Relaxed structures: SrMg4Ge3

In SrMg4Ge3, a fraction x of the Sr atoms was replaced by Ca. Every composition used one cell of 16 atoms with 2 of these sites, and the atoms and the lattice relaxed.

SrMg4Ge3 (P4/mmm), relaxed in PBEsol (Quantum ESPRESSO):
{"group": "P4/mmm", "cell": {"a": 4.515, "c": 8.771}, "sites": [["Ge", "1b", 0, 0, 0.5], ["Ge", "2h", 0.5, 0.5, 0.1437], ["Mg", "4i", 0, 0.5, 0.3188], ["Sr", "1a", 0, 0, 0]]}

SrMg4Ge3 (P4/mmm), relaxed in WC (SIESTA):
{"group": "P4/mmm", "cell": {"a": 4.538, "c": 8.825}, "sites": [["Ge", "1b", 0, 0, 0.5], ["Ge", "2h", 0.5, 0.5, 0.1443], ["Mg", "4i", 0, 0.5, 0.3184], ["Sr", "1a", 0, 0, 0]]}

SrCaMg8Ge6 (I4/mmm), relaxed in PBEsol (Quantum ESPRESSO):
{"group": "I4/mmm", "cell": {"a": 6.339, "c": 17.56}, "sites": [["Ca", "2a", 0, 0, 0], ["Ge", "4e", 0, 0, 0.2505], ["Ge", "8g", 0, 0.5, 0.0712], ["Mg", "16m", 0.2492, 0.2492, 0.159], ["Sr", "2b", 0, 0, 0.5]]}

SrCaMg8Ge6 (I4/mmm), relaxed in WC (SIESTA):
{"group": "I4/mmm", "cell": {"a": 6.371, "c": 17.666}, "sites": [["Ca", "2a", 0, 0, 0], ["Ge", "4e", 0, 0, 0.2505], ["Ge", "8g", 0, 0.5, 0.0715], ["Mg", "16m", 0.2492, 0.2492, 0.1589], ["Sr", "2b", 0, 0, 0.5]]}

CaMg4Ge3 (P4/mmm), relaxed in PBEsol (Quantum ESPRESSO):
{"group": "P4/mmm", "cell": {"a": 4.445, "c": 8.796}, "sites": [["Ca", "1a", 0, 0, 0], ["Ge", "1b", 0, 0, 0.5], ["Ge", "2h", 0.5, 0.5, 0.1408], ["Mg", "4i", 0, 0.5, 0.3173]]}

CaMg4Ge3 (P4/mmm), relaxed in TM (VASP):
{"group": "P4/mmm", "cell": {"a": 4.419, "c": 8.755}, "sites": [["Ca", "1a", 0, 0, 0], ["Ge", "1b", 0, 0, 0.5], ["Ge", "2h", 0.5, 0.5, 0.1409], ["Mg", "4i", 0, 0.5, 0.3179]]}

CaMg4Ge3 (P4/mmm), relaxed in WC (SIESTA):
{"group": "P4/mmm", "cell": {"a": 4.472, "c": 8.839}, "sites": [["Ca", "1a", 0, 0, 0], ["Ge", "1b", 0, 0, 0.5], ["Ge", "2h", 0.5, 0.5, 0.1414], ["Mg", "4i", 0, 0.5, 0.3168]]}
